Relaxed structures: AgAlO2

Superlattices of AgAlO2 and AgScO2 were built with (11-20) interfaces. Each has n planes of Al and then n of Sc, and n was varied. Each stands free: its atoms and lattice relaxed, so the two kinds of layer share one in-plane lattice. The two pure crystals are given unstrained, in the same structure.

AgAlO2 (R-3m), relaxed in HISS:
{"group": "R-3m", "cell": {"a": 2.878, "c": 18.253}, "sites": [["Ag", "3a", 0, 0, 0], ["Al", "3b", 0, 0, 0.5], ["O", "6c", 0, 0, 0.1146]]}

Ag2ScAlO4 (P2/m), 1 + 1 superlattice, relaxed in PBEsol:
{"group": "P2/m", "cell": {"a": 5.282, "b": 3.034, "c": 6.353, "beta": 106.34}, "sites": [["Ag", "1a", 0, 0, 0], ["Ag", "1e", 0.5, 0.5, 0], ["Al", "1f", 0, 0.5, 0.5], ["O", "2m", 0.0914, 0, 0.3386], ["O", "2n", 0.3631, 0.5, 0.6613], ["Sc", "1g", 0.5, 0, 0.5]]}

Ag2ScAlO4 (P2/m), 1 + 1 superlattice, relaxed in r2SCAN:
{"group": "P2/m", "cell": {"a": 5.291, "b": 3.04, "c": 6.403, "beta": 106.28}, "sites": [["Ag", "1a", 0, 0, 0], ["Ag", "1e", 0.5, 0.5, 0], ["Al", "1f", 0, 0.5, 0.5], ["O", "2m", 0.0913, 0, 0.3395], ["O", "2n", 0.3619, 0.5, 0.6604], ["Sc", "1g", 0.5, 0, 0.5]]}

Ag2ScAlO4 (P2/m), 1 + 1 superlattice, relaxed in HISS:
{"group": "P2/m", "cell": {"a": 5.286, "b": 3.045, "c": 6.369, "beta": 106.44}, "sites": [["Ag", "1a", 0, 0, 0], ["Ag", "1e", 0.5, 0.5, 0], ["Al", "1f", 0, 0.5, 0.5], ["O", "2m", 0.0916, 0, 0.3391], ["O", "2n", 0.3626, 0.5, 0.6602], ["Sc", "1g", 0.5, 0, 0.5]]}

Ag2ScAlO4 (P2/c), 2 + 2 superlattice, relaxed in PBEsol:
{"group": "P2/c", "cell": {"a": 6.352, "b": 6.102, "c": 5.229, "beta": 105.97}, "sites": [["Ag", "2e", 0, 0.1197, 0.75], ["Ag", "2e", 0, 0.367, 0.25], ["Al", "2f", 0.5, 0.1197, 0.25], ["O", "4g", 0.3368, 0.3571, 0.3451], ["O", "4g", 0.3402, 0.1074, 0.8781], ["Sc", "2f", 0.5, 0.3682, 0.75]]}

Ag2ScAlO4 (P2/c), 2 + 2 superlattice, relaxed in r2SCAN:
{"group": "P2/c", "cell": {"a": 6.402, "b": 6.115, "c": 5.237, "beta": 105.89}, "sites": [["Ag", "2e", 0, 0.1196, 0.75], ["Ag", "2e", 0, 0.3666, 0.25], ["Al", "2f", 0.5, 0.1194, 0.25], ["O", "4g", 0.3373, 0.3562, 0.3447], ["O", "4g", 0.3414, 0.107, 0.8785], ["Sc", "2f", 0.5, 0.368, 0.75]]}

Ag2ScAlO4 (P2/c), 2 + 2 superlattice, relaxed in HISS:
{"group": "P2/c", "cell": {"a": 6.364, "b": 6.114, "c": 5.242, "beta": 105.94}, "sites": [["Ag", "2e", 0, 0.1193, 0.75], ["Ag", "2e", 0, 0.3668, 0.25], ["Al", "2f", 0.5, 0.1196, 0.25], ["O", "4g", 0.3374, 0.3566, 0.3457], ["O", "4g", 0.3411, 0.1073, 0.8779], ["Sc", "2f", 0.5, 0.3676, 0.75]]}

Ag2ScAlO4 (P2/m), 3 + 3 superlattice, relaxed in HSE06:
{"group": "P2/m", "cell": {"a": 5.254, "b": 9.21, "c": 6.388, "beta": 105.85}, "sites": [["Ag", "1b", 0, 0.5, 0], ["Ag", "1d", 0.5, 0, 0], ["Ag", "2i", 0, 0.1774, 0], ["Ag", "2j", 0.5, 0.3408, 0], ["Al", "1h", 0.5, 0.5, 0.5], ["Al", "2k", 0, 0.3446, 0.5], ["O", "2m", 0.3961, 0, 0.6661], ["O", "2n", 0.1178, 0.5, 0.3442], ["O", "4o", 0.0963, 0.1847, 0.3372], ["O", "4o", 0.3737, 0.3499, 0.6575], ["Sc", "1c", 0, 0, 0.5], ["Sc", "2l", 0.5, 0.1779, 0.5]]}

Ag2ScAlO4 (P2/m), 3 + 3 superlattice, relaxed in PBEsol:
{"group": "P2/m", "cell": {"a": 5.225, "b": 9.165, "c": 6.356, "beta": 105.89}, "sites": [["Ag", "1b", 0, 0.5, 0], ["Ag", "1d", 0.5, 0, 0], ["Ag", "2i", 0, 0.1779, 0], ["Ag", "2j", 0.5, 0.3408, 0], ["Al", "1h", 0.5, 0.5, 0.5], ["Al", "2k", 0, 0.3439, 0.5], ["O", "2m", 0.3973, 0, 0.6671], ["O", "2n", 0.1184, 0.5, 0.343], ["O", "4o", 0.0955, 0.1843, 0.3362], ["O", "4o", 0.3737, 0.3495, 0.6589], ["Sc", "1c", 0, 0, 0.5], ["Sc", "2l", 0.5, 0.1769, 0.5]]}

Ag2ScAlO4 (P2/m), 3 + 3 superlattice, relaxed in r2SCAN:
{"group": "P2/m", "cell": {"a": 5.233, "b": 9.185, "c": 6.406, "beta": 105.79}, "sites": [["Ag", "1b", 0, 0.5, 0], ["Ag", "1d", 0.5, 0, 0], ["Ag", "2i", 0, 0.1779, 0], ["Ag", "2j", 0.5, 0.3408, 0], ["Al", "1h", 0.5, 0.5, 0.5], ["Al", "2k", 0, 0.3445, 0.5], ["O", "2m", 0.3973, 0, 0.667], ["O", "2n", 0.1183, 0.5, 0.3444], ["O", "4o", 0.0952, 0.1851, 0.3368], ["O", "4o", 0.3733, 0.3501, 0.6576], ["Sc", "1c", 0, 0, 0.5], ["Sc", "2l", 0.5, 0.1776, 0.5]]}

Ag2ScAlO4 (P2/m), 3 + 3 superlattice, relaxed in HISS:
{"group": "P2/m", "cell": {"a": 5.241, "b": 9.184, "c": 6.366, "beta": 105.86}, "sites": [["Ag", "1b", 0, 0.5, 0], ["Ag", "1d", 0.5, 0, 0], ["Ag", "2i", 0, 0.1772, 0], ["Ag", "2j", 0.5, 0.3408, 0], ["Al", "1h", 0.5, 0.5, 0.5], ["Al", "2k", 0, 0.3448, 0.5], ["O", "2m", 0.3962, 0, 0.6665], ["O", "2n", 0.1174, 0.5, 0.3439], ["O", "4o", 0.0962, 0.1848, 0.3369], ["O", "4o", 0.3739, 0.3501, 0.6578], ["Sc", "1c", 0, 0, 0.5], ["Sc", "2l", 0.5, 0.1781, 0.5]]}

AgScO2 (R-3m), relaxed in HISS:
{"group": "R-3m", "cell": {"a": 3.21, "c": 18.497}, "sites": [["Ag", "3a", 0, 0, 0], ["O", "6c", 0, 0, 0.1118], ["Sc", "3b", 0, 0, 0.5]]}
